Relaxed point defects in Zn3Ti2O7 (Cmc21)

Each is one defect in a periodic cell, named by the atoms that it adds and removes. Nearby atoms may have rearranged, and its site needn't be the most stable one. Unless it was free, the lattice is the bulk crystal's, which may come from another functional.

One O vacancy (O55Ti16Zn24, charge +2), loosely relaxed in r2SCAN:
95
Lattice="0 0 10.4519 9.0433 2.5842 5.226 0 10.3368 5.226" pbc="T T T"
O 0.062 0.589 2.977
Ti 1.903 1.124 2.954
O 1.388 2.848 3.583
O 2.367 5.537 4.336
O 3.667 3.299 4.901
Ti 1.844 3.911 5.362
Zn 5.394 4.029 5.458
O 0.003 4.534 5.524
Zn 3.631 6.614 5.479
Zn 3.685 1.454 5.62
O 0.012 9.712 5.55
O 1.38 7.39 6.211
O 1.332 2.269 6.336
O 8.022 4.933 6.365
O 6.767 2.135 7.01
O 2.341 4.7 6.997
O 6.743 7.313 6.999
O 2.331 9.879 7.022
O 5.454 4.41 7.438
O 3.691 6.978 7.467
O 5.339 9.578 7.517
O 3.685 1.825 7.566
Zn 9.016 6.394 7.734
Zn 0.003 3.791 7.793
Ti 1.806 6.521 7.828
Ti 1.836 1.247 7.945
Ti 7.254 3.869 7.942
Ti 7.182 9.041 7.932
Zn 3.711 3.742 8.082
O 0.019 5.77 8.115
Zn 5.425 6.31 8.103
O 9.036 8.355 8.174
Zn 3.635 8.837 8.151
O 7.679 5.452 8.946
O 1.37 8.083 8.86
O 7.688 10.636 8.92
O 1.304 2.828 9.083
O 2.445 5.684 9.547
O 6.749 3.001 9.586
O 6.695 8.173 9.605
O 2.408 10.753 9.718
O 3.684 3.375 10.078
O 5.365 5.906 10.087
O 3.683 8.518 10.143
O 5.358 11.118 10.092
Zn 8.99 9.108 10.29
Zn 8.983 3.916 10.414
Ti 1.902 4.187 10.388
Ti 7.18 6.524 10.533
Ti 1.83 8.983 10.625
Ti 7.192 11.672 10.552
Zn 3.651 1.49 10.681
Zn 5.433 4.028 10.728
O 0.018 4.641 10.668
Zn 5.429 9.224 10.733
Zn 3.712 6.648 10.782
O 0.007 9.694 10.821
O 7.601 4.823 11.527
O 1.374 7.38 11.471
O 7.665 10.008 11.521
O 6.653 2.153 12.225
O 2.233 4.65 12.165
O 6.694 7.313 12.216
O 2.317 9.893 12.262
O 3.562 1.829 12.636
O 3.681 6.947 12.745
O 5.351 9.582 12.728
O 5.285 4.388 12.76
Zn 8.969 11.577 12.949
Ti 7.103 3.853 13.108
Ti 7.183 8.991 13.127
Ti 1.819 6.438 13.195
O 9.022 3.209 13.383
Zn 3.513 3.721 13.355
Zn 5.434 6.296 13.399
Zn 3.633 8.858 13.361
Zn 5.46 11.474 13.368
O 7.628 5.482 14.127
O 1.39 8.055 14.096
O 7.689 10.615 14.164
O 6.717 8.177 14.827
O 6.757 3.043 14.876
O 2.301 10.805 14.896
O 3.684 8.519 15.34
O 5.361 11.094 15.348
Zn 8.834 3.905 15.357
O 5.39 5.927 15.388
Zn 8.95 9.183 15.5
Ti 7.24 6.543 15.771
Ti 1.87 9.138 15.797
Ti 7.182 11.654 15.777
Zn 5.421 9.193 15.971
O 7.636 10.025 16.76
Zn 9.026 11.594 18.226
Zn 5.339 11.485 18.559

One O vacancy (O55Ti16Zn24, charge +3, atomic moments summing to 0.9 μB), relaxed in r2SCAN:
95
Lattice="0 0 10.4519 9.0433 2.5842 5.226 0 10.3368 5.226" pbc="T T T"
Zn 0.021 3.826 2.551
O 0.058 0.586 2.965
Ti 1.901 1.106 2.958
O 1.39 2.827 3.633
O 2.384 5.534 4.349
O 3.676 3.309 4.907
Ti 1.847 3.904 5.366
Zn 5.406 4.032 5.461
O 0.007 4.526 5.526
Zn 3.634 6.628 5.465
O 0.023 9.732 5.545
Zn 3.706 1.468 5.607
O 1.386 7.391 6.214
O 1.318 2.284 6.377
O 8.02 4.962 6.352
O 6.766 2.147 7.012
O 2.329 4.692 7.02
O 6.726 7.326 7.026
O 2.336 9.868 7.026
O 5.457 4.415 7.433
O 3.69 6.965 7.447
O 5.346 9.577 7.514
O 3.673 1.83 7.562
Zn 0.007 3.756 7.732
Ti 1.794 6.482 7.819
Ti 1.857 1.165 7.913
Ti 7.262 3.866 7.943
Ti 7.186 9.064 7.956
Zn 3.716 3.743 8.067
O 0.016 5.757 8.11
Zn 5.408 6.302 8.113
Zn 3.647 8.819 8.13
Zn 5.298 11.468 8.096
O 9.042 8.372 8.194
O 7.686 5.464 8.938
O 1.359 8.081 8.863
O 7.701 10.644 8.934
O 1.17 2.804 9.166
O 6.75 3.018 9.593
O 2.427 5.709 9.561
O 6.707 8.189 9.624
O 2.414 10.753 9.733
O 3.647 3.381 10.056
O 5.367 5.908 10.082
O 3.683 8.52 10.131
O 5.373 11.131 10.082
Zn 8.98 9.099 10.315
Zn 8.986 3.921 10.428
Ti 1.885 4.208 10.383
Ti 7.187 6.518 10.522
Ti 1.814 8.954 10.566
Ti 7.203 11.682 10.557
Zn 3.649 1.501 10.676
Zn 5.416 4.032 10.709
O 0.002 4.675 10.69
Zn 5.419 9.237 10.73
Zn 3.718 6.659 10.784
O 0.013 9.698 10.82
O 7.603 4.833 11.538
O 1.394 7.384 11.485
O 7.682 10.039 11.544
O 6.627 2.13 12.224
O 2.183 4.61 12.176
O 6.689 7.321 12.211
O 2.318 9.887 12.27
O 3.543 1.84 12.626
O 5.285 4.375 12.74
O 5.354 9.585 12.722
O 3.715 6.908 12.752
Zn 8.963 11.563 12.908
Ti 7.095 3.745 13.07
Ti 7.176 8.965 13.132
Ti 1.826 6.435 13.214
Zn 5.45 11.472 13.349
O 9.002 3.198 13.369
Zn 3.516 3.728 13.358
Zn 5.496 6.264 13.384
Zn 3.65 8.828 13.35
O 7.58 5.542 14.1
O 1.406 8.052 14.096
O 7.698 10.621 14.17
O 6.721 8.203 14.839
O 6.773 3.07 14.871
O 2.306 10.815 14.894
Zn 8.868 3.927 15.348
O 3.689 8.524 15.332
O 5.363 11.109 15.336
O 5.418 5.932 15.364
Zn 8.944 9.203 15.505
Ti 7.195 11.642 15.735
Ti 1.87 9.144 15.804
Ti 7.259 6.584 15.859
Zn 5.411 9.212 15.965
O 7.654 10.048 16.777
Zn 9.038 11.562 18.201

One Zn vacancy (O56Ti16Zn23, charge -2), loosely relaxed in r2SCAN:
95
Lattice="0 0 10.4519 9.0433 2.5842 5.226 0 10.3368 5.226" pbc="T T T"
Ti 1.854 1.315 2.674
O 0.001 0.691 3.016
O 0.004 5.858 3.004
O 1.402 2.973 3.61
O 2.362 5.548 4.312
O 3.705 3.303 4.917
Ti 1.88 3.859 5.33
Zn 3.573 6.593 5.542
Zn 3.599 1.389 5.568
Zn 5.434 3.986 5.563
O 0 4.497 5.611
O 0.001 9.502 5.705
O 1.408 2.218 6.213
O 1.463 7.331 6.2
O 7.545 4.859 6.294
O 2.356 4.779 6.929
O 6.696 7.391 6.94
O 2.368 9.962 6.941
O 6.685 2.195 6.96
O 3.67 1.85 7.542
O 5.343 9.626 7.537
O 5.314 4.422 7.561
O 3.728 7.03 7.55
Zn -0.001 3.914 7.715
Zn 9.035 6.493 7.747
Zn 0.002 9.076 7.76
Ti 7.185 3.882 7.908
Ti 1.89 6.47 7.947
Ti 7.154 9.031 7.941
O 0.001 0.603 8.01
Ti 1.797 1.284 7.997
Zn 3.57 3.758 8.174
O 0.007 5.851 8.224
Zn 5.467 6.334 8.153
Zn 3.601 8.941 8.155
Zn 5.464 11.533 8.207
O 1.414 2.981 8.805
O 7.629 5.557 8.844
O 1.429 8.134 8.811
O 7.633 10.719 8.845
O 2.358 5.557 9.545
O 6.696 2.986 9.574
O 6.69 8.138 9.55
O 2.354 10.732 9.561
O 3.719 8.475 10.148
O 3.704 3.298 10.162
O 5.339 5.89 10.16
O 5.348 11.063 10.179
Zn 9.042 3.855 10.362
Zn 9.041 9.037 10.379
Ti 1.843 3.8 10.557
Ti 7.164 6.442 10.568
Ti 1.901 9.075 10.552
Ti 7.233 11.66 10.557
Zn 3.607 1.388 10.798
Zn 5.452 3.979 10.795
Zn 3.583 6.558 10.767
Zn 5.47 9.165 10.788
O 0.006 9.644 10.771
O 0.003 4.488 10.858
O 1.404 7.385 11.442
O 7.589 9.919 11.442
O 1.492 2.267 11.51
O 7.641 4.808 11.452
O 6.696 2.181 12.169
O 2.365 4.805 12.155
O 6.689 7.36 12.172
O 2.361 9.936 12.163
O 3.728 1.851 12.79
O 5.369 4.427 12.771
O 3.713 7.035 12.762
O 5.326 9.609 12.789
Ti 7.246 3.863 13.232
Ti 1.889 6.447 13.157
Ti 7.158 9.06 13.19
Zn 3.608 3.769 13.366
Zn 5.455 6.337 13.387
Zn 3.582 8.937 13.418
Zn 5.415 11.528 13.381
O 7.634 5.561 14.042
O 1.416 8.136 14.054
O 7.639 10.713 14.055
O 6.674 2.965 14.787
O 6.703 8.154 14.788
O 2.367 10.719 14.778
O 5.336 5.896 15.383
O 3.697 8.486 15.392
O 5.342 11.055 15.369
Zn 9.041 9.017 15.581
Ti 7.203 6.386 15.78
Ti 1.812 9.089 15.775
Ti 7.158 11.654 15.785
Zn 5.448 9.134 15.998
O 7.659 9.983 16.69
Zn 9.04 11.554 18.12

One Ti vacancy (O56Ti15Zn24, charge -4), relaxed in r2SCAN:
95
Lattice="0 0 10.4519 9.0433 2.5842 5.226 0 10.3368 5.226" pbc="T T T"
Zn 0.055 3.678 2.362
O 1.363 3.099 3.713
O 2.348 5.582 4.411
Zn 0.762 1.315 4.49
O 3.704 3.312 4.974
Zn 0.03 6.497 5.121
Ti 1.874 3.934 5.273
Zn 3.688 1.42 5.522
Zn 5.455 4.039 5.541
Zn 3.606 6.633 5.556
O 1.384 2.173 6.228
O 7.588 4.842 6.222
O 1.375 7.372 6.297
O 6.58 2.196 6.924
O 6.665 7.361 6.912
O 2.34 4.794 7.004
O 2.346 9.72 6.976
O 3.67 1.8 7.521
O 5.285 4.465 7.522
O 5.37 9.567 7.539
O 3.71 7.081 7.564
Zn 0.24 9.106 7.721
Ti 1.796 1.33 7.894
Ti 1.916 6.434 7.92
Ti 7.22 9.017 7.933
Ti 7.154 3.851 8.012
Zn 3.59 3.725 8.143
O 8.858 3.192 8.177
Zn 5.453 6.358 8.168
O 9.036 8.31 8.158
Zn 3.618 9.054 8.275
O 1.388 2.988 8.771
O 7.603 5.554 8.82
O 7.654 10.686 8.813
O 1.362 8.056 8.973
O 6.698 8.123 9.517
O 6.553 2.985 9.579
O 2.325 5.619 9.584
O 2.459 10.613 9.725
O 3.641 3.288 10.106
O 5.374 11.001 10.13
O 5.33 5.866 10.168
O 3.735 8.427 10.234
Zn 0.065 6.546 10.277
Zn 0.006 1.259 10.448
Ti 1.836 3.875 10.545
Ti 7.201 6.403 10.56
Ti 1.889 9.072 10.582
Ti 7.142 11.667 10.587
Zn 5.337 3.958 10.822
Zn 3.59 6.531 10.816
Zn 5.511 9.095 10.803
O 0.026 9.662 10.782
Zn 3.521 1.37 10.915
O 9.022 7.112 10.894
O 9.006 12.232 10.853
O 1.24 2.421 11.43
O 7.603 9.95 11.416
O 7.587 4.864 11.515
O 1.393 7.358 11.547
O 6.62 7.405 12.132
O 6.815 2.206 12.176
O 2.376 4.781 12.173
O 2.212 9.847 12.351
O 3.905 1.828 12.696
O 5.299 4.389 12.795
O 3.688 7.005 12.805
O 5.323 9.652 12.774
Zn 9.007 6.498 12.936
Zn 0.077 9.079 13.017
Ti 7.154 3.883 13.124
Ti 1.822 6.429 13.159
Ti 7.184 9.089 13.166
Zn 3.437 3.525 13.341
Zn 5.444 6.313 13.362
O 9.009 8.447 13.421
Zn 3.621 8.904 13.37
O 9.019 3.276 13.525
Zn 5.406 11.532 13.463
O 7.597 5.578 14.049
O 7.656 10.749 14.019
O 1.326 7.989 14.171
O 6.676 2.976 14.793
O 6.644 8.179 14.753
O 2.282 10.799 14.883
O 3.71 8.509 15.337
O 5.314 5.926 15.357
O 5.353 11.083 15.409
Ti 7.177 6.507 15.754
Ti 1.91 9.126 15.82
Ti 7.253 11.677 15.76
O 8.993 7.174 15.95
Zn 5.453 9.201 16.006
O 7.642 9.976 16.637
Zn 5.526 11.492 18.583

One Ti vacancy (O56Ti15Zn24, charge -3, atomic moments summing to 0.9 μB), loosely relaxed in r2SCAN:
95
Lattice="0 0 10.4519 9.0433 2.5842 5.226 0 10.3368 5.226" pbc="T T T"
Zn 0.064 3.689 2.372
O 1.395 3.101 3.699
O 2.345 5.583 4.408
Zn 0.788 1.327 4.461
O 3.708 3.304 4.958
Zn 0.021 6.495 5.127
Ti 1.864 3.941 5.284
Zn 3.612 6.631 5.546
Zn 3.694 1.423 5.556
Zn 5.453 4.03 5.554
O 1.382 2.174 6.22
O 7.595 4.841 6.225
O 1.37 7.386 6.299
O 6.579 2.2 6.922
O 6.656 7.361 6.917
O 2.343 4.792 7
O 2.387 9.766 6.957
O 3.667 1.805 7.54
O 5.285 4.459 7.536
O 5.363 9.58 7.547
O 3.705 7.073 7.554
Zn 0.222 9.094 7.719
Ti 1.788 1.33 7.878
Ti 1.914 6.428 7.92
Ti 7.227 9.008 7.934
Ti 7.162 3.85 8.013
O 8.861 3.184 8.173
Zn 3.585 3.726 8.163
Zn 5.444 6.353 8.165
O 9.037 8.316 8.162
Zn 3.617 9.018 8.263
O 1.39 2.99 8.776
O 7.621 5.552 8.828
O 7.654 10.684 8.813
O 1.366 8.07 8.964
O 6.704 8.127 9.525
O 6.559 2.972 9.573
O 2.339 5.607 9.576
O 2.482 10.63 9.701
O 3.654 3.277 10.146
O 5.369 11.014 10.116
O 5.333 5.883 10.162
O 3.731 8.427 10.231
Zn 0.059 6.543 10.28
Zn 0.019 1.25 10.477
Ti 1.823 3.877 10.552
Ti 7.201 6.399 10.552
Ti 1.903 9.08 10.569
Ti 7.151 11.665 10.601
Zn 3.516 1.363 10.827
Zn 5.372 3.984 10.8
Zn 3.588 6.531 10.817
Zn 5.507 9.106 10.793
O 0.013 9.662 10.801
O 9.025 7.105 10.899
O 9.008 12.227 10.857
O 1.272 2.407 11.443
O 7.6 9.955 11.424
O 7.556 4.854 11.518
O 1.395 7.366 11.534
O 6.63 7.402 12.143
O 6.738 2.194 12.177
O 2.37 4.786 12.17
O 2.22 9.858 12.333
O 3.896 1.834 12.681
O 5.264 4.363 12.788
O 3.689 7.004 12.803
O 5.32 9.653 12.767
Zn 9 6.507 12.952
Zn 0.075 9.068 13.009
Ti 7.167 3.885 13.145
Ti 1.822 6.446 13.155
Ti 7.163 9.061 13.166
Zn 3.446 3.62 13.384
Zn 5.44 6.301 13.358
O 9.009 8.455 13.432
Zn 3.618 8.906 13.368
O 9.004 3.267 13.507
Zn 5.414 11.531 13.467
O 7.585 5.569 14.044
O 7.631 10.75 14.033
O 1.332 7.998 14.162
O 6.674 2.975 14.791
O 6.641 8.174 14.76
O 2.255 10.794 14.868
O 3.709 8.507 15.332
O 5.317 5.916 15.356
O 5.317 11.082 15.423
Ti 7.27 11.675 15.745
Ti 7.166 6.501 15.768
Ti 1.914 9.114 15.828
O 8.992 7.163 15.958
Zn 5.451 9.197 16.013
O 7.634 9.973 16.638
Zn 5.594 11.463 18.603

One interstitial O atom (O57Ti16Zn24, charge -2), loosely relaxed in r2SCAN:
97
Lattice="0 0 10.4519 9.0433 2.5842 5.226 0 10.3368 5.226" pbc="T T T"
Ti 1.896 1.314 2.833
O 0.007 5.836 2.994
O 0.108 0.96 3.376
O 1.512 3.116 3.543
O 2.392 5.578 4.328
O 3.71 3.311 4.917
Ti 1.881 3.858 5.293
Zn 3.625 6.576 5.536
Zn 3.715 1.426 5.605
Zn 5.411 3.965 5.607
O 0.009 4.491 5.632
O 1.438 2.244 6.177
O 7.643 4.872 6.244
O 1.372 7.391 6.189
O 6.004 2.314 6.772
O 8.211 2.375 6.866
O 2.388 4.811 6.92
O 6.664 7.399 6.888
O 2.168 9.981 6.944
O 3.709 7.077 7.514
O 5.296 9.596 7.537
O 3.595 1.888 7.568
O 5.368 4.541 7.607
Zn 9.011 6.445 7.689
Ti 7.17 3.704 7.853
Ti 1.906 6.436 7.906
Ti 7.162 9.067 7.94
Ti 1.825 1.332 7.989
Zn 3.646 3.802 8.142
O 0.014 5.904 8.242
Zn 5.467 6.409 8.168
Zn 3.54 8.982 8.206
Zn 0.117 9.161 8.18
O 1.342 2.994 8.817
O 7.594 5.615 8.803
O 7.563 10.666 8.811
O 1.537 8.116 8.855
O 6.663 2.912 9.496
O 2.379 5.534 9.506
O 6.681 8.138 9.533
O 2.513 10.696 9.555
O 3.698 3.288 10.125
O 5.387 11.056 10.123
O 5.329 5.891 10.184
O 3.745 8.443 10.212
Zn 0.001 6.432 10.328
Ti 7.171 6.415 10.449
Zn 8.991 9.008 10.358
Zn 9.026 3.822 10.549
Ti 1.862 3.858 10.522
Ti 1.933 9.012 10.649
Zn 0.021 1.143 10.657
Zn 5.457 3.966 10.742
O 0.023 9.581 10.736
Ti 7.215 11.739 10.701
Zn 3.587 1.399 10.81
O 0.009 4.495 10.825
Zn 3.578 6.526 10.795
Zn 5.486 9.177 10.754
O 7.57 4.804 11.409
O 1.44 7.331 11.408
O 7.621 10.006 11.44
O 1.413 2.236 11.488
O 2.411 4.801 12.09
O 6.732 7.413 12.148
O 6.684 2.187 12.155
O 2.36 9.948 12.188
O 5.337 4.424 12.74
O 3.73 1.855 12.767
O 3.746 6.997 12.768
O 5.316 9.633 12.772
Zn 8.984 6.545 12.922
O 9.026 3.313 13.136
Ti 7.138 9.058 13.138
Ti 7.169 3.895 13.185
Ti 1.891 6.406 13.165
Zn 0.005 9.108 13.24
Zn 5.503 6.347 13.333
Zn 3.596 3.773 13.37
Zn 3.596 8.886 13.387
Zn 5.327 11.513 13.463
O 7.608 5.581 14.014
O 1.542 8.07 13.968
O 7.592 10.697 14.085
O 6.773 3.021 14.779
O 6.679 8.144 14.758
O 2.357 10.78 14.781
O 0.094 9.588 15.319
O 5.347 5.865 15.365
O 3.695 8.497 15.381
O 5.321 11.039 15.41
Ti 7.149 6.467 15.764
Ti 1.845 9.026 15.771
Ti 7.176 11.598 15.816
Zn 5.452 9.126 16.016
O 7.627 9.93 16.654
Zn 5.471 11.503 18.637

One interstitial O atom (O57Ti16Zn24, charge -1, atomic moments summing to 0.9 μB), loosely relaxed in r2SCAN:
97
Lattice="0 0 10.4519 9.0433 2.5842 5.226 0 10.3368 5.226" pbc="T T T"
Zn 0.002 3.889 2.489
Ti 1.91 1.326 2.79
O 0.007 5.847 3.005
O 0.116 0.936 3.327
O 1.533 3.098 3.549
O 2.393 5.567 4.317
O 3.742 3.314 4.935
O 0.095 9.617 4.962
Zn 0.003 1.26 5.281
Ti 1.904 3.864 5.305
Zn 3.615 6.569 5.539
Zn 3.677 1.408 5.572
Zn 5.458 3.981 5.585
O 0.021 4.482 5.629
O 1.462 2.227 6.165
O 7.619 4.853 6.231
O 1.386 7.378 6.184
O 6.046 2.19 6.794
O 7.988 2.358 6.922
O 2.389 4.816 6.925
O 6.675 7.396 6.911
O 2.181 9.974 6.942
O 3.643 1.898 7.545
O 3.705 7.074 7.521
O 5.306 9.588 7.539
O 5.374 4.529 7.59
Ti 7.18 3.864 7.946
Ti 1.896 6.46 7.914
Ti 7.16 9.06 7.936
Ti 1.854 1.328 7.963
Zn 3.632 3.808 8.145
O 0.009 5.889 8.231
Zn 5.452 6.419 8.177
Zn 3.539 8.985 8.197
Zn 0.071 9.207 8.21
O 1.362 2.986 8.809
O 7.616 5.613 8.805
O 1.502 8.128 8.845
O 7.571 10.69 8.826
O 6.662 2.927 9.498
O 2.365 5.538 9.514
O 6.692 8.135 9.544
O 2.505 10.683 9.521
O 3.698 3.296 10.124
O 5.371 11.043 10.092
O 5.342 5.886 10.169
O 3.732 8.434 10.195
Zn 0.002 6.432 10.33
Zn 9.02 8.997 10.355
Ti 1.864 3.859 10.526
Ti 7.166 6.437 10.51
Ti 1.926 9.006 10.638
Ti 7.203 11.665 10.624
O 0.015 9.602 10.705
Zn 3.57 1.402 10.796
Zn 5.452 3.965 10.753
O 0.004 4.495 10.835
Zn 3.59 6.521 10.778
Zn 5.462 9.162 10.759
O 7.586 4.794 11.411
O 1.432 7.335 11.409
O 7.62 9.98 11.431
O 1.397 2.218 11.462
O 2.391 4.794 12.103
O 6.696 2.194 12.161
O 6.735 7.388 12.157
O 2.363 9.953 12.168
O 5.342 4.434 12.745
O 3.729 1.868 12.755
O 3.739 6.994 12.752
O 5.318 9.596 12.767
Zn 9.008 6.536 12.927
O 9.041 3.314 13.199
Ti 7.168 3.903 13.177
Ti 1.896 6.426 13.154
Ti 7.158 9.079 13.153
Zn 5.488 6.359 13.35
Zn 0.018 9.118 13.267
Zn 3.602 3.787 13.385
Zn 3.579 8.885 13.388
Zn 5.306 11.458 13.509
O 7.628 5.571 14.03
O 1.535 8.085 13.977
O 7.575 10.687 14.094
O 6.768 3.015 14.785
O 6.691 8.144 14.766
O 2.378 10.762 14.752
O 5.35 5.885 15.363
O 3.704 8.488 15.382
O 5.32 11.043 15.437
Zn 9.019 3.794 15.753
Ti 7.156 6.481 15.757
Ti 1.858 9.021 15.779
Ti 7.182 11.603 15.832
Zn 5.449 9.123 16.014
O 7.634 9.936 16.668
Zn 5.464 11.501 18.605

One interstitial Zn atom (O56Ti16Zn25, charge +2), relaxed in r2SCAN:
97
Lattice="0 0 10.4519 9.0433 2.5842 5.226 0 10.3368 5.226" pbc="T T T"
Zn 0.203 3.956 2.562
Ti 1.917 1.29 2.791
O 0.066 0.681 3.043
O 0.034 5.887 3.102
O 1.525 2.936 3.693
O 2.467 5.529 4.382
O 3.77 3.234 5.249
Zn 0.036 6.4 5.161
Ti 1.878 3.772 5.404
Zn 3.634 1.28 5.639
O 0.068 4.452 5.671
Zn 3.571 6.677 5.688
O 0.002 9.623 5.676
Zn 5.602 3.68 5.898
O 7.652 4.737 6.207
O 1.399 2.145 6.262
O 1.441 7.34 6.253
O 6.676 2.227 6.932
O 6.674 7.377 6.948
O 2.369 4.79 7.017
O 2.338 9.917 6.999
O 5.379 9.632 7.575
O 3.704 1.877 7.693
O 3.699 7.076 7.652
O 5.415 4.449 7.776
Zn 0.045 9.078 7.753
Ti 1.932 1.23 7.943
Ti 7.181 9.038 7.931
Ti 7.297 3.941 7.982
Ti 1.898 6.407 7.956
Zn 5.448 6.393 8.191
Zn 3.643 8.99 8.221
Zn 5.512 11.545 8.225
Zn 3.615 3.802 8.257
O 0.01 5.871 8.318
O 1.356 2.993 8.838
O 7.769 5.587 8.826
O 7.643 10.756 8.816
O 1.398 8.129 8.901
O 6.726 8.136 9.549
O 6.867 2.937 9.559
O 2.385 5.526 9.604
O 2.395 10.691 9.597
O 5.391 5.916 10.193
O 3.724 8.463 10.222
O 5.372 11.013 10.21
O 3.737 3.305 10.309
Zn 0.087 1.217 10.411
Zn 9.007 3.779 10.44
Ti 1.687 3.868 10.449
Zn 0.052 6.454 10.362
Ti 7.218 6.473 10.519
Ti 1.889 8.99 10.524
Ti 7.211 11.56 10.545
Zn 5.632 3.998 10.627
Zn 3.628 1.306 10.74
Zn 3.618 6.553 10.811
Zn 5.491 9.107 10.803
O 0.032 9.606 10.959
O 1.419 2.257 11.511
O 7.587 4.783 11.46
O 1.458 7.358 11.495
O 7.677 9.948 11.456
O 6.646 2.259 12.134
O 6.831 7.442 12.108
O 2.172 4.806 12.187
O 2.399 9.973 12.224
Zn 3.642 3.595 12.325
O 3.753 1.755 12.762
O 5.286 4.535 12.847
O 3.765 6.984 12.823
O 5.365 9.608 12.786
Zn 8.955 6.517 12.972
Zn 0.058 9.08 12.998
Ti 7.206 3.847 13.215
Ti 1.893 6.485 13.192
Ti 7.197 9.1 13.201
Zn 5.624 6.567 13.357
Zn 3.63 8.905 13.412
Zn 5.508 11.525 13.389
O 9.021 3.294 13.523
O 7.526 5.583 14.054
O 1.45 8.142 14.089
O 7.658 10.739 14.059
Zn 4.186 4.637 14.437
O 6.587 8.05 14.725
O 6.632 2.934 14.753
O 2.263 10.749 14.867
O 3.72 8.524 15.417
O 5.386 11.051 15.379
O 5.286 5.789 15.59
Ti 7.111 6.403 15.824
Ti 1.889 9.042 15.835
Ti 7.186 11.605 15.816
Zn 5.492 9.142 16.024
O 8.972 7.072 16.066
O 7.651 9.906 16.654

One interstitial Ti atom (O56Ti17Zn24, charge +4), loosely relaxed in r2SCAN:
97
Lattice="0 0 10.4519 9.0433 2.5842 5.226 0 10.3368 5.226" pbc="T T T"
Zn 0.309 3.94 2.596
Ti 1.949 1.287 2.787
O 0.069 0.674 3.078
O 0.021 5.878 3.106
O 1.621 2.915 3.755
O 2.449 5.531 4.432
Zn 0.05 6.415 5.143
O 5.301 5.647 5.205
Zn 0.064 1.209 5.254
O 3.938 3.311 5.313
Ti 1.858 3.831 5.449
Ti 1.879 9.037 5.399
Zn 3.639 1.327 5.649
O 0.087 4.445 5.663
Zn 3.578 6.665 5.706
Ti 5.704 3.76 5.849
O 7.562 4.687 6.172
O 1.478 2.157 6.288
O 1.411 7.34 6.296
O 6.552 2.31 6.836
O 6.636 7.373 6.923
O 2.375 4.765 7.065
O 2.293 9.879 7.055
O 5.388 9.619 7.57
O 3.708 1.85 7.724
O 5.419 4.44 7.684
O 3.687 7.056 7.66
Zn 0.109 9.061 7.753
Ti 7.187 9.011 7.869
Ti 1.94 1.225 7.973
Ti 1.882 6.418 7.974
Ti 7.381 3.96 8.054
Zn 5.437 6.377 8.169
Zn 3.659 8.967 8.219
Zn 3.633 3.783 8.267
O 7.813 5.605 8.8
O 7.642 10.777 8.776
O 1.314 2.969 8.869
O 1.383 8.09 8.958
O 6.787 2.922 9.508
O 6.715 8.124 9.527
O 2.343 5.538 9.649
O 2.397 10.694 9.635
O 5.4 5.892 10.164
O 3.723 8.453 10.23
O 5.365 11.031 10.184
O 3.704 3.306 10.294
Zn 0.104 6.482 10.335
Zn 0.106 1.224 10.414
Ti 1.68 3.873 10.446
Ti 7.191 6.522 10.484
Ti 1.918 9.02 10.541
Ti 7.235 11.526 10.469
Zn 5.621 3.985 10.642
Zn 3.657 1.303 10.701
Zn 3.626 6.546 10.815
Zn 5.482 9.134 10.776
O 0.017 9.615 10.945
O 9.008 12.214 10.928
O 7.62 4.766 11.44
O 7.65 9.935 11.422
O 1.448 7.376 11.539
O 1.36 2.282 11.577
O 6.628 2.27 12.119
O 6.862 7.444 12.078
O 2.146 4.788 12.222
Zn 3.624 3.568 12.313
O 2.361 9.939 12.281
O 3.753 1.721 12.718
O 5.274 4.53 12.808
O 3.764 6.957 12.844
O 5.364 9.605 12.772
Zn 8.945 6.519 12.989
Zn 0.102 9.083 12.979
Ti 7.236 3.868 13.119
Ti 1.862 6.511 13.18
Ti 7.198 9.128 13.166
Zn 5.649 6.565 13.291
Zn 3.653 8.888 13.426
Zn 5.53 11.528 13.396
O 8.999 3.289 13.525
O 9.025 8.454 13.539
O 7.488 5.582 14.033
O 7.641 10.776 14.003
O 1.422 8.121 14.141
Zn 4.116 4.733 14.341
O 6.527 8.004 14.695
O 6.587 2.985 14.778
O 2.232 10.755 14.919
O 3.699 8.505 15.435
O 5.4 11.027 15.378
Ti 7.149 6.473 15.778
Ti 7.199 11.601 15.803
O 8.944 7.08 16.042
Zn 5.476 9.134 16.012
O 7.654 9.887 16.615
Zn 5.509 11.525 18.65
